Relaxed structures from a DFT study of the D023 Al3Zr(114) / 2.6 O atoms per nm² / D023 Al3Zr(114) junction

They can include metastable forms and reference structures, such as a clean host or a free molecule. Learned potentials proposed many of the starting structures, and made any amorphous part.

The stack (Al120O3Zr40), relaxed in r2SCAN under constraints:
163
Lattice="10.6865 0 0 2.9968 10.9143 0 0 0 35" pbc="T T F"
Zr 3.944 4.786 6.5
Zr 5.442 10.243 6.5
Al 5.217 0.035 6.559
Zr 7.989 0.741 6.619
Al 10.935 1.399 6.559
Al 3.1 2.083 6.564
Al 5.966 2.763 6.559
Al 8.832 3.443 6.555
Al 11.684 4.128 6.559
Al 6.716 5.492 6.559
Zr 9.487 6.198 6.619
Al 12.433 6.856 6.559
Al 4.599 7.54 6.564
Al 7.465 8.22 6.559
Al 10.331 8.901 6.555
Al 13.183 9.585 6.559
Al 9.581 0.303 8.919
Al 1.747 0.987 8.924
Zr 4.693 1.646 8.865
Al 7.465 2.352 8.924
Al 2.496 3.716 8.924
Al 5.348 4.4 8.929
Al 8.214 5.08 8.924
Al 11.08 5.761 8.919
Al 3.245 6.445 8.924
Zr 6.191 7.103 8.865
Al 8.963 7.809 8.924
Al 3.994 9.173 8.924
Al 6.846 9.857 8.929
Al 9.712 10.538 8.924
Zr 10.237 3.058 8.983
Zr 11.735 8.515 8.983
Zr 6.963 3.954 11.24
Zr 8.461 9.408 11.236
Al 3.263 0.572 11.284
Al 6.095 1.254 11.302
Al 8.982 1.922 11.284
Al 1.157 2.61 11.279
Al 4.003 3.292 11.287
Al 9.729 4.658 11.266
Al 4.742 6.034 11.269
Al 7.583 6.718 11.254
Al 10.506 7.42 11.268
Al 2.661 8.073 11.267
Al 5.5 8.755 11.281
Al 11.236 10.111 11.289
Zr 1.785 5.369 11.382
Zr 3.309 10.83 11.389
Zr 9.194 6.331 13.493
Zr 7.72 0.758 13.585
Al 6.179 5.634 13.588
Al 4.776 0.151 13.67
Al 10.491 1.504 13.695
Al 5.496 2.866 13.662
Al 8.423 3.526 13.666
Al 11.204 4.253 13.702
Al 3.386 4.931 13.653
Al 11.967 6.984 13.688
Zr 4.033 7.688 13.741
Al 6.994 8.35 13.656
Al 9.87 9.027 13.706
Al 12.75 9.699 13.678
Al 4.961 10.366 13.661
Zr 2.554 2.222 13.754
O 8.152 3.7 15.518
O 8.884 6.268 15.681
Al 6.962 2.363 16.031
Al 7.442 5.261 16.007
Al 10.683 5.887 16.04
Zr 11.54 8.627 16.019
Al 9.133 0.415 16.083
Al 1.378 1.037 16.079
Al 4.174 1.777 16.072
Zr 10.116 2.997 16.072
Al 2.082 3.805 16.082
Zr 4.724 4.544 16.093
Al 2.799 6.577 16.077
Al 5.587 7.265 16.105
Al 8.598 8.06 16.106
Al 3.583 9.294 16.076
Zr 6.368 9.971 16.137
Al 9.311 10.659 16.065
O 7.883 5.064 17.744
Zr 1.553 5.429 18.395
Zr 3.089 10.882 18.412
Al 2.871 0.679 18.474
Zr 5.646 1.415 18.509
Al 8.602 1.982 18.537
Al 0.782 2.701 18.495
Al 3.591 3.413 18.468
Al 6.431 4.122 18.481
Al 4.34 6.144 18.469
Al 10.109 7.569 18.513
Al 12.913 8.194 18.486
Al 5.08 8.898 18.482
Al 7.95 9.601 18.497
Al 10.828 10.234 18.48
Zr 7.105 6.952 18.596
Al 9.432 4.706 18.651
Al 7.235 0.944 20.84
Zr 2.358 2.296 20.801
Al 5.119 2.995 20.849
Al 2.999 5.054 20.846
Al 5.873 5.728 20.841
Zr 3.848 7.753 20.789
Al 4.372 0.288 20.85
Al 10.095 1.626 20.871
Al 10.87 4.353 20.93
Al 8.749 6.396 20.852
Al 11.586 7.096 20.867
Al 6.601 8.497 20.877
Zr 9.383 9.171 20.924
Al 12.332 9.816 20.86
Al 4.471 10.519 20.878
Zr 7.889 3.679 20.985
Zr 4.609 4.613 23.135
Al 0.907 1.229 23.247
Al 6.613 2.582 23.241
Al 9.5 3.26 23.244
Al 7.366 5.325 23.242
Al 2.4 6.685 23.239
Al 8.112 8.048 23.236
Al 11.001 8.722 23.221
Al 3.144 9.404 23.244
Zr 6.098 10.071 23.155
Al 8.864 10.778 23.231
Zr 8.636 0.562 23.287
Al 3.754 1.911 23.257
Al 1.661 3.949 23.253
Zr 10.136 6.025 23.292
Al 5.239 7.374 23.263
Zr 5.357 1.466 25.541
Zr 6.856 6.923 25.541
Al 10.246 0.124 25.595
Al 2.411 0.808 25.6
Al 8.129 2.172 25.6
Al 3.16 3.537 25.6
Al 6.012 4.221 25.605
Al 8.878 4.901 25.6
Al 11.744 5.581 25.595
Al 3.91 6.265 25.6
Al 9.627 7.629 25.6
Al 4.659 8.994 25.6
Al 7.511 9.678 25.605
Al 10.377 10.358 25.6
Zr 10.901 2.878 25.659
Zr 12.399 8.335 25.659
Zr 7.605 3.783 27.905
Zr 9.103 9.24 27.905
Al 3.91 0.396 27.965
Al 6.762 1.081 27.969
Al 9.627 1.761 27.965
Al 1.807 2.441 27.96
Al 4.659 3.125 27.965
Al 10.377 4.489 27.965
Zr 2.462 5.195 28.024
Al 5.408 5.854 27.965
Al 8.26 6.538 27.969
Al 11.126 7.218 27.965
Al 3.305 7.898 27.96
Al 6.157 8.582 27.965
Al 11.875 9.947 27.965
Zr 3.96 10.653 28.024

The stack (Al120O3Zr40), relaxed in r2SCAN under constraints:
163
Lattice="10.6865 0 0 2.9968 10.9143 0 0 0 35" pbc="T T F"
Zr 3.944 4.786 6.5
Zr 5.442 10.243 6.5
Al 5.217 0.035 6.559
Zr 7.989 0.741 6.619
Al 10.935 1.399 6.559
Al 3.1 2.083 6.564
Al 5.966 2.763 6.559
Al 8.832 3.443 6.555
Al 11.684 4.128 6.559
Al 6.716 5.492 6.559
Zr 9.487 6.198 6.619
Al 12.433 6.856 6.559
Al 4.599 7.54 6.564
Al 7.465 8.22 6.559
Al 10.331 8.901 6.555
Al 13.183 9.585 6.559
Al 9.581 0.303 8.919
Al 1.747 0.987 8.924
Zr 4.693 1.646 8.865
Al 7.465 2.352 8.924
Al 2.496 3.716 8.924
Al 5.348 4.4 8.929
Al 8.214 5.08 8.924
Al 11.08 5.761 8.919
Al 3.245 6.445 8.924
Zr 6.191 7.103 8.865
Al 8.963 7.809 8.924
Al 3.994 9.173 8.924
Al 6.846 9.857 8.929
Al 9.712 10.538 8.924
Zr 10.237 3.058 8.983
Zr 11.735 8.515 8.983
Zr 6.957 3.956 11.232
Zr 8.457 9.42 11.237
Al 3.263 0.578 11.28
Al 6.093 1.26 11.303
Al 8.981 1.934 11.288
Al 1.168 2.608 11.26
Al 4.006 3.297 11.284
Al 9.727 4.656 11.281
Al 4.746 6.032 11.27
Al 7.593 6.722 11.28
Al 10.48 7.4 11.283
Al 2.652 8.071 11.267
Al 5.5 8.753 11.276
Al 11.226 10.118 11.293
Zr 1.798 5.368 11.389
Zr 3.306 10.825 11.369
Zr 9.205 6.303 13.538
Zr 7.71 0.811 13.6
Al 10.492 1.485 13.646
Al 6.224 5.63 13.594
Al 4.933 10.378 13.645
Al 4.762 0.166 13.663
Zr 2.559 2.23 13.734
Al 5.508 2.886 13.657
Al 8.345 3.586 13.672
Al 11.22 4.254 13.683
Al 3.409 4.928 13.677
Al 11.975 6.988 13.675
Zr 4.05 7.686 13.723
Al 6.999 8.356 13.652
Al 9.859 9.038 13.684
Al 12.721 9.694 13.674
Zr 9.989 3.03 15.927
Al 7.662 5.276 15.872
Al 9.144 0.381 16.026
Al 1.328 1.084 16.042
Al 4.182 1.788 16.038
Al 6.985 2.413 16.011
Al 10.663 5.861 16.043
Al 5.626 7.282 16.028
Al 8.493 8 15.986
Zr 11.448 8.568 16.014
Al 3.537 9.303 16.049
Al 9.263 10.663 16.043
Al 2.068 3.838 16.055
Zr 4.855 4.553 16.129
Al 2.817 6.569 16.055
Zr 6.316 10.014 16.112
O 9.211 4.919 16.78
Zr 0.04 0.012 18.387
Al 2.824 0.689 18.448
Al 8.497 1.922 18.418
Al 0.82 2.718 18.419
Al 3.609 3.405 18.447
Zr 1.684 5.439 18.431
Al 4.326 6.178 18.442
Al 5.03 8.945 18.444
Al 7.962 9.567 18.44
Zr 5.554 1.356 18.505
Al 6.411 4.096 18.484
Al 9.653 4.722 18.516
Zr 6.978 6.986 18.452
Al 10.132 7.619 18.492
Al 12.921 8.206 18.452
Al 10.781 10.238 18.459
O 8.21 3.714 18.843
O 8.942 6.283 19.005
Al 4.344 0.283 20.846
Al 7.224 0.955 20.818
Zr 2.374 2.294 20.782
Al 5.127 2.999 20.836
Al 5.89 5.73 20.821
Zr 3.853 7.76 20.769
Al 6.603 8.478 20.829
Al 10.1 1.633 20.868
Al 10.915 4.349 20.936
Al 3.022 5.052 20.87
Al 8.671 6.457 20.857
Al 11.598 7.117 20.862
Zr 9.374 9.224 20.939
Al 12.318 9.831 20.854
Al 4.443 10.531 20.862
Zr 7.9 3.652 21.03
Zr 4.621 4.613 23.141
Zr 6.095 10.067 23.135
Al 0.906 1.227 23.243
Al 2.403 6.691 23.237
Al 5.249 7.373 23.245
Al 8.112 8.06 23.24
Al 10.998 8.728 23.222
Al 3.143 9.41 23.239
Al 8.854 10.786 23.235
Zr 8.632 0.574 23.288
Al 3.745 1.909 23.257
Al 6.587 2.562 23.256
Al 9.51 3.264 23.27
Al 1.665 3.948 23.255
Al 7.364 5.324 23.258
Zr 10.13 6.029 23.284
Zr 5.357 1.467 25.541
Zr 6.856 6.924 25.541
Al 10.246 0.125 25.595
Al 2.411 0.809 25.6
Al 8.129 2.173 25.6
Al 3.16 3.537 25.6
Al 6.012 4.221 25.605
Al 8.878 4.902 25.6
Al 11.744 5.582 25.595
Al 3.91 6.266 25.6
Al 9.627 7.63 25.6
Al 4.659 8.994 25.6
Al 7.511 9.678 25.605
Al 10.377 10.359 25.6
Zr 10.901 2.879 25.659
Zr 12.399 8.336 25.659
Zr 7.605 3.784 27.905
Zr 9.103 9.241 27.905
Al 3.91 0.397 27.965
Al 6.762 1.081 27.969
Al 9.627 1.761 27.965
Al 1.807 2.442 27.96
Al 4.659 3.126 27.965
Al 10.377 4.49 27.965
Zr 2.462 5.196 28.024
Al 5.408 5.854 27.965
Al 8.26 6.538 27.969
Al 11.126 7.219 27.965
Al 3.305 7.899 27.96
Al 6.157 8.583 27.965
Al 11.875 9.947 27.965
Zr 3.96 10.653 28.024

The stack (Al120O3Zr40), relaxed in r2SCAN under constraints:
163
Lattice="10.6865 0 0 2.9968 10.9143 0 0 0 35" pbc="T T F"
Zr 3.944 4.786 6.5
Zr 5.442 10.243 6.5
Al 5.217 0.035 6.559
Zr 7.989 0.741 6.619
Al 10.935 1.399 6.559
Al 3.1 2.083 6.564
Al 5.966 2.763 6.559
Al 8.832 3.443 6.555
Al 11.684 4.128 6.559
Al 6.716 5.492 6.559
Zr 9.487 6.198 6.619
Al 12.433 6.856 6.559
Al 4.599 7.54 6.564
Al 7.465 8.22 6.559
Al 10.331 8.901 6.555
Al 13.183 9.585 6.559
Al 9.581 0.303 8.919
Al 1.747 0.987 8.924
Zr 4.693 1.646 8.865
Al 7.465 2.352 8.924
Al 2.496 3.716 8.924
Al 5.348 4.4 8.929
Al 8.214 5.08 8.924
Al 11.08 5.761 8.919
Al 3.245 6.445 8.924
Zr 6.191 7.103 8.865
Al 8.963 7.809 8.924
Al 3.994 9.173 8.924
Al 6.846 9.857 8.929
Al 9.712 10.538 8.924
Zr 10.237 3.058 8.983
Zr 11.735 8.515 8.983
Zr 6.958 3.963 11.24
Zr 8.455 9.414 11.217
Al 3.249 0.576 11.275
Al 6.085 1.266 11.289
Al 8.977 1.944 11.281
Al 1.155 2.615 11.267
Al 4.005 3.297 11.281
Al 9.727 4.664 11.295
Al 4.762 6.032 11.28
Al 7.592 6.718 11.307
Al 10.48 7.39 11.292
Al 2.664 8.063 11.26
Al 5.502 8.754 11.279
Al 11.222 10.116 11.279
Zr 1.811 5.367 11.369
Zr 3.29 10.828 11.377
Zr 7.703 0.847 13.55
Al 4.729 0.18 13.608
Al 3.438 4.915 13.649
Zr 9.207 6.283 13.627
Al 12 6.933 13.644
Al 6.981 8.332 13.63
Al 9.885 9.039 13.643
Al 10.473 1.537 13.66
Zr 2.547 2.23 13.73
Al 5.507 2.895 13.669
Al 8.367 3.579 13.684
Al 11.228 4.24 13.67
Al 6.257 5.613 13.671
Zr 4.052 7.684 13.733
Al 12.714 9.706 13.672
Al 4.873 10.395 13.65
Zr 11.537 8.458 15.934
Al 9.174 0.405 16.036
Zr 9.975 3.11 16
Al 10.654 5.829 16.039
Al 2.835 6.52 16.044
Al 5.681 7.225 16.047
Al 8.46 7.706 16.041
Al 9.253 10.891 15.951
Al 1.302 1.124 16.061
Al 4.158 1.802 16.075
Al 7.025 2.528 16.067
Al 2.054 3.83 16.061
Zr 4.819 4.542 16.122
Al 7.751 5.134 16.061
Al 3.533 9.286 16.063
Zr 6.254 10.013 16.053
O 8.35 9.446 16.575
O 10.788 10.311 16.761
Al 2.867 0.681 18.444
Zr 1.548 5.456 18.389
Al 5.125 8.867 18.441
Al 7.986 9.555 18.415
Zr 3.141 10.905 18.421
Al 8.558 2.112 18.475
Al 11.399 2.747 18.463
Al 3.561 3.45 18.463
Al 6.408 4.118 18.479
Al 9.278 4.714 18.466
Al 4.313 6.143 18.456
Zr 7.043 6.767 18.532
Al 10.002 7.284 18.466
Al 2.263 8.204 18.463
Zr 5.564 1.537 18.562
Al 10.922 10.437 18.583
O 9.754 9.062 18.785
Al 4.373 0.27 20.829
Al 7.188 0.976 20.847
Zr 2.34 2.291 20.771
Al 8.71 6.401 20.831
Zr 3.87 7.756 20.779
Al 6.632 8.456 20.819
Al 10.08 1.647 20.852
Al 5.085 3.028 20.859
Zr 7.863 3.714 20.919
Al 10.816 4.362 20.851
Al 2.956 5.064 20.86
Al 5.838 5.727 20.855
Al 11.595 7.079 20.877
Al 12.37 9.822 20.897
Al 4.505 10.506 20.851
Zr 9.411 9.157 20.99
Zr 4.587 4.615 23.144
Zr 6.104 10.066 23.129
Al 0.894 1.229 23.234
Al 3.731 1.914 23.25
Al 6.602 2.595 23.231
Al 9.492 3.266 23.212
Al 1.636 3.951 23.232
Al 7.352 5.324 23.227
Al 2.396 6.687 23.238
Al 5.239 7.37 23.247
Al 8.096 8.035 23.239
Al 3.148 9.409 23.239
Al 8.854 10.794 23.241
Zr 8.629 0.573 23.29
Zr 10.126 6.023 23.282
Al 10.996 8.724 23.251
Zr 5.346 1.47 25.533
Zr 6.844 6.927 25.533
Al 10.235 0.127 25.588
Al 2.4 0.811 25.593
Al 8.118 2.176 25.593
Al 3.149 3.54 25.593
Al 6.001 4.224 25.598
Al 8.867 4.904 25.593
Al 11.733 5.585 25.588
Al 3.898 6.269 25.593
Al 9.616 7.633 25.593
Al 4.648 8.997 25.593
Al 7.5 9.681 25.598
Al 10.366 10.362 25.593
Zr 10.89 2.882 25.652
Zr 12.388 8.339 25.652
Zr 7.594 3.787 27.898
Zr 9.092 9.244 27.898
Al 3.898 0.4 27.958
Al 6.75 1.084 27.962
Al 9.616 1.764 27.958
Al 1.796 2.445 27.953
Al 4.648 3.129 27.958
Al 10.366 4.493 27.958
Zr 2.451 5.199 28.017
Al 5.397 5.857 27.958
Al 8.249 6.541 27.962
Al 11.115 7.222 27.958
Al 3.294 7.902 27.953
Al 6.146 8.586 27.958
Al 11.864 9.95 27.958
Zr 3.949 10.656 28.017

The stack (Al120O3Zr40), relaxed in r2SCAN under constraints:
163
Lattice="10.6865 0 0 2.9968 10.9143 0 0 0 35" pbc="T T F"
Zr 3.944 4.786 6.5
Zr 5.442 10.243 6.5
Al 5.217 0.035 6.559
Zr 7.989 0.741 6.619
Al 10.935 1.399 6.559
Al 3.1 2.083 6.564
Al 5.966 2.763 6.559
Al 8.832 3.443 6.555
Al 11.684 4.128 6.559
Al 6.716 5.492 6.559
Zr 9.487 6.198 6.619
Al 12.433 6.856 6.559
Al 4.599 7.54 6.564
Al 7.465 8.22 6.559
Al 10.331 8.901 6.555
Al 13.183 9.585 6.559
Al 9.581 0.303 8.919
Al 1.747 0.987 8.924
Zr 4.693 1.646 8.865
Al 7.465 2.352 8.924
Al 2.496 3.716 8.924
Al 5.348 4.4 8.929
Al 8.214 5.08 8.924
Al 11.08 5.761 8.919
Al 3.245 6.445 8.924
Zr 6.191 7.103 8.865
Al 8.963 7.809 8.924
Al 3.994 9.173 8.924
Al 6.846 9.857 8.929
Al 9.712 10.538 8.924
Zr 10.237 3.058 8.983
Zr 11.735 8.515 8.983
Zr 6.955 3.958 11.231
Zr 8.453 9.417 11.24
Al 3.263 0.574 11.285
Al 6.092 1.257 11.286
Al 8.981 1.938 11.28
Al 1.176 2.611 11.259
Al 4 3.299 11.275
Al 9.729 4.662 11.28
Al 4.749 6.038 11.279
Al 7.594 6.723 11.287
Al 10.48 7.4 11.286
Al 2.657 8.073 11.275
Al 5.504 8.753 11.287
Al 11.224 10.111 11.286
Zr 1.804 5.375 11.382
Zr 3.302 10.828 11.381
Zr 7.697 0.795 13.552
Al 5.487 2.89 13.612
Al 6.235 5.626 13.613
Zr 9.212 6.298 13.555
Al 4.757 0.16 13.675
Al 10.483 1.487 13.656
Al 8.325 3.582 13.681
Al 11.251 4.283 13.657
Al 3.42 4.935 13.682
Al 11.982 7 13.677
Zr 4.059 7.689 13.744
Al 7.002 8.345 13.678
Al 9.854 9.03 13.696
Al 12.72 9.691 13.675
Al 4.927 10.379 13.663
Zr 2.544 2.234 13.752
Al 6.87 2.425 15.922
Zr 10.106 3.095 15.892
Al 7.662 5.331 15.931
Zr 11.466 8.587 16.014
Al 9.125 0.421 16.063
Al 1.313 1.068 16.07
Al 4.147 1.777 16.08
Al 2.097 3.865 16.074
Zr 4.87 4.529 16.144
Al 10.633 5.89 16.067
Al 2.823 6.574 16.089
Al 5.635 7.27 16.094
Al 8.503 7.962 16.061
Al 3.547 9.277 16.086
Zr 6.298 10.004 16.136
Al 9.241 10.637 16.059
O 8.434 2.041 16.787
O 9.205 4.852 16.785
Zr 1.604 5.442 18.443
Zr 3.089 10.87 18.442
Al 2.817 0.679 18.486
Al 0.753 2.727 18.49
Al 3.581 3.417 18.482
Al 6.427 4.106 18.508
Al 4.325 6.155 18.477
Zr 7.048 6.952 18.549
Al 10.043 7.562 18.484
Al 12.888 8.194 18.478
Al 5.065 8.885 18.485
Al 7.913 9.563 18.48
Al 10.763 10.196 18.484
Zr 5.505 1.338 18.553
Al 8.568 1.847 18.601
Al 9.417 4.95 18.599
O 8.209 3.613 18.823
Zr 2.353 2.293 20.814
Zr 3.819 7.747 20.802
Al 4.328 0.266 20.878
Al 7.178 0.948 20.855
Al 10.098 1.628 20.927
Al 5.104 3.004 20.856
Al 10.851 4.358 20.927
Al 2.979 5.051 20.885
Al 5.844 5.727 20.854
Al 8.68 6.428 20.854
Al 11.557 7.099 20.871
Al 6.574 8.467 20.876
Zr 9.345 9.167 20.941
Al 12.301 9.816 20.872
Al 4.447 10.512 20.898
Zr 7.888 3.699 21.029
Zr 4.587 4.607 23.164
Al 10.974 8.719 23.237
Zr 6.074 10.066 23.168
Zr 8.608 0.562 23.317
Al 0.883 1.226 23.273
Al 3.727 1.908 23.277
Al 6.579 2.574 23.27
Al 9.477 3.263 23.286
Al 1.63 3.95 23.269
Al 7.335 5.338 23.268
Zr 10.108 6.027 23.315
Al 2.373 6.684 23.261
Al 5.216 7.367 23.276
Al 8.085 8.046 23.254
Al 3.116 9.404 23.26
Al 8.835 10.773 23.255
Al 10.219 0.124 25.617
Al 2.385 0.808 25.622
Zr 5.33 1.466 25.562
Al 8.102 2.172 25.622
Al 3.134 3.536 25.622
Al 5.986 4.22 25.626
Al 8.852 4.9 25.622
Al 11.717 5.581 25.617
Al 3.883 6.265 25.622
Zr 6.829 6.923 25.562
Al 9.601 7.629 25.622
Al 4.632 8.993 25.622
Al 7.484 9.677 25.626
Al 10.35 10.358 25.622
Zr 10.874 2.878 25.681
Zr 12.373 8.335 25.681
Zr 7.578 3.783 27.927
Zr 9.077 9.24 27.927
Al 3.883 0.396 27.986
Al 6.735 1.08 27.991
Al 9.601 1.76 27.986
Al 1.78 2.441 27.982
Al 4.632 3.125 27.986
Al 10.35 4.489 27.986
Zr 2.435 5.195 28.046
Al 5.381 5.853 27.986
Al 8.233 6.537 27.991
Al 11.099 7.218 27.986
Al 3.279 7.898 27.982
Al 6.131 8.582 27.986
Al 11.848 9.946 27.986
Zr 3.934 10.652 28.046

The stack (Al120O3Zr40), relaxed in r2SCAN under constraints:
163
Lattice="10.6865 0 0 2.9968 10.9143 0 0 0 35" pbc="T T F"
Zr 3.944 4.786 6.5
Zr 5.442 10.243 6.5
Al 5.217 0.035 6.559
Zr 7.989 0.741 6.619
Al 10.935 1.399 6.559
Al 3.1 2.083 6.564
Al 5.966 2.763 6.559
Al 8.832 3.443 6.555
Al 11.684 4.128 6.559
Al 6.716 5.492 6.559
Zr 9.487 6.198 6.619
Al 12.433 6.856 6.559
Al 4.599 7.54 6.564
Al 7.465 8.22 6.559
Al 10.331 8.901 6.555
Al 13.183 9.585 6.559
Al 9.581 0.303 8.919
Al 1.747 0.987 8.924
Zr 4.693 1.646 8.865
Al 7.465 2.352 8.924
Al 2.496 3.716 8.924
Al 5.348 4.4 8.929
Al 8.214 5.08 8.924
Al 11.08 5.761 8.919
Al 3.245 6.445 8.924
Zr 6.191 7.103 8.865
Al 8.963 7.809 8.924
Al 3.994 9.173 8.924
Al 6.846 9.857 8.929
Al 9.712 10.538 8.924
Zr 10.237 3.058 8.983
Zr 11.735 8.515 8.983
Zr 6.95 3.959 11.223
Zr 8.453 9.412 11.245
Al 3.262 0.572 11.286
Al 6.097 1.255 11.302
Al 8.97 1.927 11.277
Al 1.166 2.613 11.256
Al 4.003 3.297 11.272
Al 9.722 4.666 11.285
Al 4.749 6.038 11.266
Al 7.596 6.718 11.3
Al 10.479 7.402 11.3
Al 2.649 8.076 11.272
Al 5.503 8.755 11.284
Al 11.223 10.116 11.295
Zr 1.807 5.378 11.359
Zr 3.304 10.826 11.371
Zr 7.71 0.809 13.612
Al 10.48 1.517 13.624
Al 5.487 2.884 13.647
Al 8.36 3.558 13.621
Al 11.259 4.275 13.616
Al 3.405 4.933 13.638
Al 6.206 5.634 13.602
Zr 9.195 6.264 13.628
Al 4.755 0.158 13.675
Zr 2.542 2.224 13.734
Al 11.979 6.979 13.66
Zr 4.053 7.694 13.737
Al 6.997 8.348 13.668
Al 9.859 9.026 13.685
Al 12.722 9.699 13.662
Al 4.919 10.382 13.662
Zr 9.991 3.167 15.838
Al 7.663 5.211 15.861
Al 4.147 1.787 16.043
Al 6.907 2.447 15.972
Al 2.041 3.844 16.049
Al 10.683 5.89 16.046
Al 2.815 6.571 16.046
Al 5.693 7.231 16.034
Al 8.527 7.966 16.033
Zr 11.483 8.554 15.967
Al 9.148 0.401 16.057
Al 1.272 1.109 16.072
Zr 4.753 4.543 16.079
Al 3.546 9.299 16.07
Zr 6.305 10.008 16.136
Al 9.26 10.647 16.053
O 7.924 5.029 17.665
O 8.87 0.615 17.909
O 9.667 3.117 17.975
Al 0.768 2.74 18.416
Zr 1.622 5.478 18.399
Al 4.373 6.148 18.442
Al 10.739 10.144 18.434
Al 2.862 0.682 18.475
Zr 5.561 1.43 18.514
Al 3.59 3.441 18.459
Al 6.449 4.134 18.458
Zr 7.13 6.928 18.52
Al 10.084 7.525 18.47
Al 12.882 8.208 18.473
Al 5.104 8.847 18.452
Al 7.94 9.603 18.464
Zr 3.16 10.816 18.475
Al 8.358 2.131 18.714
Al 9.443 4.832 18.662
Zr 2.339 2.297 20.784
Al 5.87 5.729 20.836
Zr 3.859 7.751 20.782
Al 4.358 0.283 20.865
Al 7.157 0.954 20.914
Al 5.092 3.003 20.87
Al 10.861 4.364 20.921
Al 2.998 5.056 20.86
Al 8.705 6.406 20.865
Al 11.586 7.089 20.867
Al 6.617 8.472 20.867
Zr 9.387 9.169 20.908
Al 12.334 9.798 20.891
Al 4.504 10.504 20.907
Al 10.1 1.635 20.951
Zr 7.865 3.692 21.037
Zr 4.599 4.613 23.153
Al 8.113 8.046 23.242
Al 11 8.716 23.225
Zr 6.1 10.061 23.169
Al 8.856 10.768 23.244
Zr 8.626 0.556 23.326
Al 0.905 1.222 23.267
Al 3.744 1.908 23.261
Al 6.598 2.581 23.271
Al 9.506 3.255 23.268
Al 1.656 3.948 23.262
Al 7.355 5.332 23.261
Zr 10.132 6.025 23.3
Al 2.398 6.681 23.25
Al 5.237 7.368 23.268
Al 3.144 9.398 23.259
Al 10.242 0.12 25.61
Al 2.408 0.804 25.615
Zr 5.354 1.463 25.555
Al 8.125 2.169 25.615
Al 3.157 3.533 25.615
Al 6.009 4.217 25.619
Al 8.875 4.897 25.615
Al 11.741 5.578 25.61
Al 3.906 6.262 25.615
Zr 6.852 6.92 25.555
Al 9.624 7.626 25.615
Al 4.655 8.99 25.615
Al 7.507 9.674 25.619
Al 10.373 10.354 25.615
Zr 10.897 2.875 25.674
Zr 12.396 8.332 25.674
Zr 7.601 3.78 27.92
Zr 9.1 9.237 27.92
Al 3.906 0.393 27.979
Al 6.758 1.077 27.984
Al 9.624 1.757 27.979
Al 1.803 2.438 27.975
Al 4.655 3.122 27.979
Al 10.373 4.486 27.979
Zr 2.458 5.192 28.039
Al 5.404 5.85 27.979
Al 8.256 6.534 27.984
Al 11.122 7.214 27.979
Al 3.302 7.895 27.975
Al 6.154 8.579 27.979
Al 11.872 9.943 27.979
Zr 3.957 10.649 28.039
